Relaxed structures from a DFT study of the aqueous cleavage of the Ge-Si bond of GeH(SiH3)F-SiH3 (a cluster model of SiGe) by water; 3 further explicit waters

They can include metastable forms and fragments. Learned potentials proposed many of the starting structures.

The reactants' complex (1 F, 1 Ge, 15 H, 4 O and 2 Si atoms, singlet), relaxed in B3LYP-D4 in a continuum of water:
23
pbc="F F F"
F -2.073 0.468 1.27
Ge -1.052 -0.215 -0.176
Si -2.795 -1.094 -1.562
Si 0.01 1.832 -0.831
O 2.205 0.569 1.737
O 2.694 -1.008 -0.467
O 0.457 -1.161 -1.999
O -0.15 1.022 3.118
H -0.251 -1.227 0.654
H -2.806 -0.361 -2.853
H -2.558 -2.536 -1.826
H -4.109 -0.925 -0.893
H -0.758 2.408 -1.965
H -0.021 2.79 0.302
H 1.41 1.615 -1.264
H 1.346 0.712 2.205
H 2.567 1.458 1.602
H 2.472 -0.464 0.329
H 2.985 -1.862 -0.115
H 0.271 -2.094 -2.183
H 1.31 -1.167 -1.49
H -0.231 0.411 3.865
H -0.923 0.826 2.544

The products' complex (1 F, 1 Ge, 15 H, 4 O and 2 Si atoms, singlet), relaxed in B3LYP-D4 in a continuum of water:
23
pbc="F F F"
F 2.287 -1.017 3.125
Ge 1.111 -1.277 1.771
Si 2.475 -1.783 -0.141
Si -1.181 -1.052 -1.838
O 0.271 0.305 1.684
O -2.344 0.95 1.267
O -1.541 2.649 -0.739
O 1.083 2.081 -0.182
H 0.097 -2.259 2.369
H 2.987 -0.509 -0.696
H 3.589 -2.645 0.319
H 1.649 -2.496 -1.143
H -1.05 -2.097 -2.883
H -0.024 -0.129 -1.918
H -2.441 -0.298 -2.044
H -1.443 0.597 1.468
H 0.658 0.935 1.015
H -1.201 -1.697 -0.503
H -2.87 0.179 1.005
H -1.929 2.064 -0.041
H -1.803 3.548 -0.491
H 1.452 1.606 -0.942
H 0.17 2.345 -0.462

An intermediate (1 F, 1 Ge, 15 H, 4 O and 2 Si atoms, singlet), relaxed in B3LYP-D4 in a continuum of water:
23
pbc="F F F"
F -2.248 0.746 0.912
Ge -1.091 -0.055 -0.363
Si -2.649 -0.689 -2.063
Si 0.376 1.797 -0.754
O 1.873 -0.174 2.315
O 2.517 -1.521 -0.002
O 0.531 -1.286 -1.821
O -0.462 1.195 2.93
H -0.598 -1.175 0.563
H -3.961 -0.038 -1.817
H -2.13 -0.255 -3.384
H -2.828 -2.162 -2.068
H 0.463 2.037 -2.217
H -0.162 3.014 -0.094
H 1.734 1.515 -0.23
H 2.019 -0.726 3.098
H 1.023 0.296 2.492
H 2.239 -1.054 0.825
H 2.655 -2.442 0.264
H 1.311 -1.402 -1.216
H 0.876 -0.866 -2.624
H -1.19 1.094 2.279
H -0.296 2.149 2.974

An intermediate (1 F, 1 Ge, 15 H, 4 O and 2 Si atoms, singlet), relaxed in B3LYP-D4 in a continuum of water:
23
pbc="F F F"
F 0.996 0.547 2.221
Ge -0.404 -0.623 2.111
Si 0.615 -2.792 2.022
Si 0.116 -1.803 -1.883
O -1.203 -0.167 0.561
O 0.967 3.005 1.001
O -0.266 1.76 -2.798
O -1.047 2.198 -0.376
H -1.328 -0.131 3.23
H 0.905 -3.213 3.416
H 1.869 -2.677 1.246
H -0.337 -3.729 1.385
H -0.567 -2.946 -2.621
H 1.521 -2.385 -1.837
H 0.335 -0.906 -3.108
H -1.162 1.255 0.032
H -0.811 -0.725 -0.221
H 0.775 3.719 1.629
H 1.075 2.197 1.546
H -0.089 0.8 -2.88
H -0.945 1.949 -3.466
H -0.26 2.61 0.136
H -0.752 2.054 -1.345
